Relaxed structures from a DFT study of CH3CH2OH adsorbed on Mo(110) precovered with 5.3 Br per nm²

They can include metastable forms and reference structures, such as a clean host or a free molecule. Learned potentials proposed many of the starting structures, and made any amorphous part.

A slab (Br6C2H6Mo64O), relaxed in rev-vdW-DF2 with the first 32 atoms held:
79
Lattice="10.9074 0 0 -3.6358 10.2836 0 0 0 25" pbc="T T F"
Mo 0 0 6
Mo 2.727 0 6
Mo 5.454 0 6
Mo 8.181 0 6
Mo -0.909 2.571 6
Mo 1.818 2.571 6
Mo 4.545 2.571 6
Mo 7.272 2.571 6
Mo -1.818 5.142 6
Mo 0.909 5.142 6
Mo 3.636 5.142 6
Mo 6.363 5.142 6
Mo -2.727 7.713 6
Mo 0 7.713 6
Mo 2.727 7.713 6
Mo 5.454 7.713 6
Mo 0.909 1.285 8.226
Mo 3.636 1.285 8.226
Mo 6.363 1.285 8.226
Mo 9.089 1.285 8.226
Mo 0 3.856 8.226
Mo 2.727 3.856 8.226
Mo 5.454 3.856 8.226
Mo 8.181 3.856 8.226
Mo -0.909 6.427 8.226
Mo 1.818 6.427 8.226
Mo 4.545 6.427 8.226
Mo 7.272 6.427 8.226
Mo -1.818 8.998 8.226
Mo 0.909 8.998 8.226
Mo 3.636 8.998 8.226
Mo 6.363 8.998 8.226
Mo 8.186 0.007 10.431
Mo 3.62 5.143 10.413
Mo 1.817 10.266 10.441
Mo 0.009 0.007 10.485
Mo 2.713 0.004 10.485
Mo 1.825 2.577 10.463
Mo 4.544 2.567 10.477
Mo 7.272 2.562 10.463
Mo 9.996 2.571 10.478
Mo -1.813 5.146 10.451
Mo 0.913 5.134 10.454
Mo 6.365 5.136 10.48
Mo -2.724 7.717 10.458
Mo -0.004 7.731 10.465
Mo 2.732 7.704 10.465
Mo 5.451 7.718 10.469
Mo 3.708 1.22 12.603
Mo 6.398 1.282 12.633
Mo 9.098 1.262 12.61
Mo 0.032 3.844 12.593
Mo 5.386 3.918 12.575
Mo -0.973 6.436 12.61
Mo 1.916 6.392 12.604
Mo 4.582 6.416 12.634
Mo 7.308 6.404 12.615
Mo 0.848 9.038 12.644
Mo 3.587 9.036 12.591
Mo 6.296 8.954 12.598
Mo 0.889 1.333 12.703
Mo 2.682 3.894 12.652
Mo 8.18 3.872 12.701
Mo -1.767 8.923 12.717
Br 6.566 2.941 14.727
Br 2.196 8.104 14.731
Br 2.676 2.253 14.783
Br -1.058 4.824 14.775
Br 6.033 7.207 14.777
O -2.076 8.99 14.92
Br 10.15 0.932 14.985
H -2.757 9.661 15.17
H -0.599 7.881 15.775
C -1.118 8.822 16
H -0.386 9.646 15.957
H -2.562 7.938 17.349
C -1.837 8.765 17.331
H -2.369 9.707 17.537
H -1.106 8.609 18.137

A slab (Br6C2H6Mo64O), relaxed in rev-vdW-DF2 with the first 32 atoms held:
79
Lattice="10.9074 0 0 -3.6358 10.2836 0 0 0 25" pbc="T T F"
Mo 0 0 6
Mo 2.727 0 6
Mo 5.454 0 6
Mo 8.181 0 6
Mo -0.909 2.571 6
Mo 1.818 2.571 6
Mo 4.545 2.571 6
Mo 7.272 2.571 6
Mo -1.818 5.142 6
Mo 0.909 5.142 6
Mo 3.636 5.142 6
Mo 6.363 5.142 6
Mo -2.727 7.713 6
Mo 0 7.713 6
Mo 2.727 7.713 6
Mo 5.454 7.713 6
Mo 0.909 1.285 8.226
Mo 3.636 1.285 8.226
Mo 6.363 1.285 8.226
Mo 9.089 1.285 8.226
Mo 0 3.856 8.226
Mo 2.727 3.856 8.226
Mo 5.454 3.856 8.226
Mo 8.181 3.856 8.226
Mo -0.909 6.427 8.226
Mo 1.818 6.427 8.226
Mo 4.545 6.427 8.226
Mo 7.272 6.427 8.226
Mo -1.818 8.998 8.226
Mo 0.909 8.998 8.226
Mo 3.636 8.998 8.226
Mo 6.363 8.998 8.226
Mo 2.727 0.021 10.448
Mo 0.913 5.135 10.433
Mo 1.81 10.267 10.435
Mo 8.193 0.009 10.469
Mo 10.898 0.003 10.475
Mo -0.905 2.565 10.492
Mo 1.806 2.585 10.48
Mo 4.536 2.56 10.453
Mo 7.278 2.559 10.459
Mo 6.356 5.139 10.46
Mo -1.807 5.152 10.467
Mo 3.63 5.151 10.452
Mo -2.724 7.717 10.465
Mo 0.004 7.713 10.472
Mo 2.731 7.708 10.461
Mo 5.457 7.699 10.451
Mo 3.737 1.235 12.628
Mo 0.906 1.251 12.631
Mo 6.339 1.334 12.596
Mo 8.186 3.815 12.577
Mo 2.653 3.907 12.606
Mo 5.453 3.896 12.574
Mo -0.837 6.366 12.594
Mo 1.869 6.409 12.639
Mo 4.54 6.451 12.615
Mo 3.638 8.947 12.602
Mo -1.793 8.954 12.607
Mo 6.305 9.019 12.606
Mo 0.844 9.057 12.622
Mo 9.095 1.274 12.724
Mo -0.043 3.899 12.731
Mo 7.28 6.426 12.694
Br 2.125 8.133 14.747
Br 10.453 0.204 14.834
Br 2.715 2.276 14.766
Br 7.591 2.273 14.768
Br 5.635 5.509 14.789
Br -2.006 7.322 14.753
O -0.204 3.753 14.938
H -0.379 2.838 15.241
H 0.362 5.583 15.615
C 0.247 4.582 16.048
H 1.24 4.225 16.369
H 9.162 4.91 16.822
C -0.766 4.551 17.17
H -0.887 3.533 17.573
H -0.427 5.199 17.992

A slab (Br6C2H6Mo64O), relaxed in rev-vdW-DF2 with the first 32 atoms held:
79
Lattice="10.9074 0 0 -3.6358 10.2836 0 0 0 25" pbc="T T F"
Mo 0 0 6
Mo 2.727 0 6
Mo 5.454 0 6
Mo 8.181 0 6
Mo -0.909 2.571 6
Mo 1.818 2.571 6
Mo 4.545 2.571 6
Mo 7.272 2.571 6
Mo -1.818 5.142 6
Mo 0.909 5.142 6
Mo 3.636 5.142 6
Mo 6.363 5.142 6
Mo -2.727 7.713 6
Mo 0 7.713 6
Mo 2.727 7.713 6
Mo 5.454 7.713 6
Mo 0.909 1.285 8.226
Mo 3.636 1.285 8.226
Mo 6.363 1.285 8.226
Mo 9.089 1.285 8.226
Mo 0 3.856 8.226
Mo 2.727 3.856 8.226
Mo 5.454 3.856 8.226
Mo 8.181 3.856 8.226
Mo -0.909 6.427 8.226
Mo 1.818 6.427 8.226
Mo 4.545 6.427 8.226
Mo 7.272 6.427 8.226
Mo -1.818 8.998 8.226
Mo 0.909 8.998 8.226
Mo 3.636 8.998 8.226
Mo 6.363 8.998 8.226
Mo -0.907 2.588 10.434
Mo 0.911 5.129 10.427
Mo 5.452 7.727 10.446
Mo 1.819 10.268 10.448
Mo 2.727 0.005 10.458
Mo 8.183 0.004 10.466
Mo 1.799 2.573 10.46
Mo 4.553 2.579 10.47
Mo 7.262 2.573 10.472
Mo -1.799 5.141 10.46
Mo 3.645 5.138 10.473
Mo 6.352 5.134 10.466
Mo -0.008 7.714 10.48
Mo 2.725 7.708 10.47
Mo 8.18 7.707 10.46
Mo -3.628 10.281 10.477
Mo 3.655 1.231 12.625
Mo 9.1 1.228 12.628
Mo 0.829 1.325 12.579
Mo 6.293 1.316 12.607
Mo 8.185 3.793 12.55
Mo 2.7 3.925 12.559
Mo -0.822 6.371 12.585
Mo 4.617 6.393 12.603
Mo 1.804 6.48 12.635
Mo 7.25 6.479 12.624
Mo 0.89 9.043 12.605
Mo 6.377 8.956 12.604
Mo -0.003 3.854 12.719
Mo 5.455 3.853 12.743
Mo -1.82 8.998 12.711
Mo 3.636 8.999 12.699
Br 2.107 0.604 14.769
Br 6.939 2.841 14.776
Br 3.979 4.873 14.767
Br -2.111 7.115 14.756
Br 1.99 8.119 14.797
Br 5.291 9.888 14.802
O -0.203 3.691 14.925
H -0.429 2.76 15.131
H 0.684 5.345 15.705
C 0.467 4.326 16.054
H 1.421 3.804 16.231
H -1.377 4.839 17.057
C -0.435 4.314 17.268
H -0.666 3.285 17.584
H 0.067 4.818 18.107

A slab (Br6C2H6Mo64O), relaxed in rev-vdW-DF2 with the first 32 atoms held:
79
Lattice="10.9074 0 0 -3.6358 10.2836 0 0 0 25" pbc="T T F"
Mo 0 0 6
Mo 2.727 0 6
Mo 5.454 0 6
Mo 8.181 0 6
Mo -0.909 2.571 6
Mo 1.818 2.571 6
Mo 4.545 2.571 6
Mo 7.272 2.571 6
Mo -1.818 5.142 6
Mo 0.909 5.142 6
Mo 3.636 5.142 6
Mo 6.363 5.142 6
Mo -2.727 7.713 6
Mo 0 7.713 6
Mo 2.727 7.713 6
Mo 5.454 7.713 6
Mo 0.909 1.285 8.226
Mo 3.636 1.285 8.226
Mo 6.363 1.285 8.226
Mo 9.089 1.285 8.226
Mo 0 3.856 8.226
Mo 2.727 3.856 8.226
Mo 5.454 3.856 8.226
Mo 8.181 3.856 8.226
Mo -0.909 6.427 8.226
Mo 1.818 6.427 8.226
Mo 4.545 6.427 8.226
Mo 7.272 6.427 8.226
Mo -1.818 8.998 8.226
Mo 0.909 8.998 8.226
Mo 3.636 8.998 8.226
Mo 6.363 8.998 8.226
Mo 6.37 5.16 10.441
Mo 0.01 7.709 10.434
Mo 5.443 7.704 10.435
Mo 5.457 0.001 10.481
Mo 8.175 0.004 10.475
Mo -0.896 2.57 10.453
Mo 1.818 2.578 10.464
Mo 4.559 2.568 10.459
Mo 7.267 2.559 10.468
Mo -1.814 5.14 10.462
Mo 0.899 5.144 10.456
Mo 3.643 5.154 10.456
Mo -2.725 7.71 10.474
Mo 2.711 7.711 10.475
Mo -0.914 10.27 10.469
Mo 7.271 10.277 10.465
Mo 3.683 1.286 12.576
Mo 9.047 1.339 12.605
Mo 2.689 3.833 12.571
Mo -0.029 3.853 12.619
Mo 5.398 3.862 12.592
Mo 8.232 3.868 12.61
Mo -0.874 6.383 12.639
Mo 1.75 6.475 12.62
Mo 7.181 6.471 12.621
Mo -1.728 8.95 12.597
Mo 3.69 9.03 12.565
Mo 6.414 8.989 12.613
Mo 0.911 1.275 12.702
Mo 6.377 1.292 12.73
Mo 4.599 6.356 12.653
Mo 0.878 9.012 12.728
Br 8.484 5.577 14.744
Br 7.811 0.257 14.823
Br 4.938 2.363 14.766
Br 1.213 3.102 14.785
Br -3.022 9.725 14.755
Br 3.231 6.576 14.867
O 1.023 9.159 14.927
H 1.875 9.542 15.226
H -0.561 8.069 15.587
C 0.35 8.487 16.032
H 0.988 7.655 16.371
H 3.05 0.008 16.772
C 0.05 9.473 17.139
H 0.974 9.904 17.554
H -0.479 8.96 17.956

A slab (Br6Mo64), relaxed in rev-vdW-DF2 with the first 32 atoms held:
70
Lattice="10.9074 0 0 -3.6358 10.2836 0 0 0 25" pbc="T T F"
Mo 0 0 6
Mo 2.727 0 6
Mo 5.454 0 6
Mo 8.181 0 6
Mo -0.909 2.571 6
Mo 1.818 2.571 6
Mo 4.545 2.571 6
Mo 7.272 2.571 6
Mo -1.818 5.142 6
Mo 0.909 5.142 6
Mo 3.636 5.142 6
Mo 6.363 5.142 6
Mo -2.727 7.713 6
Mo 0 7.713 6
Mo 2.727 7.713 6
Mo 5.454 7.713 6
Mo 0.909 1.285 8.226
Mo 3.636 1.285 8.226
Mo 6.363 1.285 8.226
Mo 9.089 1.285 8.226
Mo 0 3.856 8.226
Mo 2.727 3.856 8.226
Mo 5.454 3.856 8.226
Mo 8.181 3.856 8.226
Mo -0.909 6.427 8.226
Mo 1.818 6.427 8.226
Mo 4.545 6.427 8.226
Mo 7.272 6.427 8.226
Mo -1.818 8.998 8.226
Mo 0.909 8.998 8.226
Mo 3.636 8.998 8.226
Mo 6.363 8.998 8.226
Mo -0.905 2.589 10.431
Mo 1.815 2.557 10.45
Mo 0.905 5.123 10.431
Mo 5.449 7.732 10.445
Mo 1.823 10.265 10.445
Mo 0.01 0.001 10.482
Mo 2.728 0.004 10.46
Mo 8.187 0.008 10.471
Mo 4.559 2.578 10.468
Mo 7.268 2.577 10.473
Mo 3.639 5.136 10.473
Mo 6.349 5.135 10.468
Mo -1.815 5.155 10.45
Mo -0.009 7.711 10.482
Mo 2.721 7.705 10.471
Mo 8.179 7.708 10.46
Mo 3.662 1.233 12.62
Mo 6.293 1.314 12.603
Mo 0.829 1.359 12.61
Mo 8.209 3.808 12.572
Mo 0 3.857 12.605
Mo 2.7 3.905 12.571
Mo -0.828 6.354 12.61
Mo 4.614 6.399 12.603
Mo 7.246 6.481 12.621
Mo 0.897 9.037 12.602
Mo 6.375 8.96 12.602
Mo 9.126 1.251 12.653
Mo 5.455 3.857 12.735
Mo 1.781 6.462 12.653
Mo -1.819 8.998 12.712
Mo 3.636 8.998 12.709
Br 2.135 0.575 14.74
Br -2.134 7.138 14.74
Br 6.941 2.835 14.752
Br 3.967 4.879 14.751
Br 2 8.116 14.784
Br 5.271 9.881 14.784
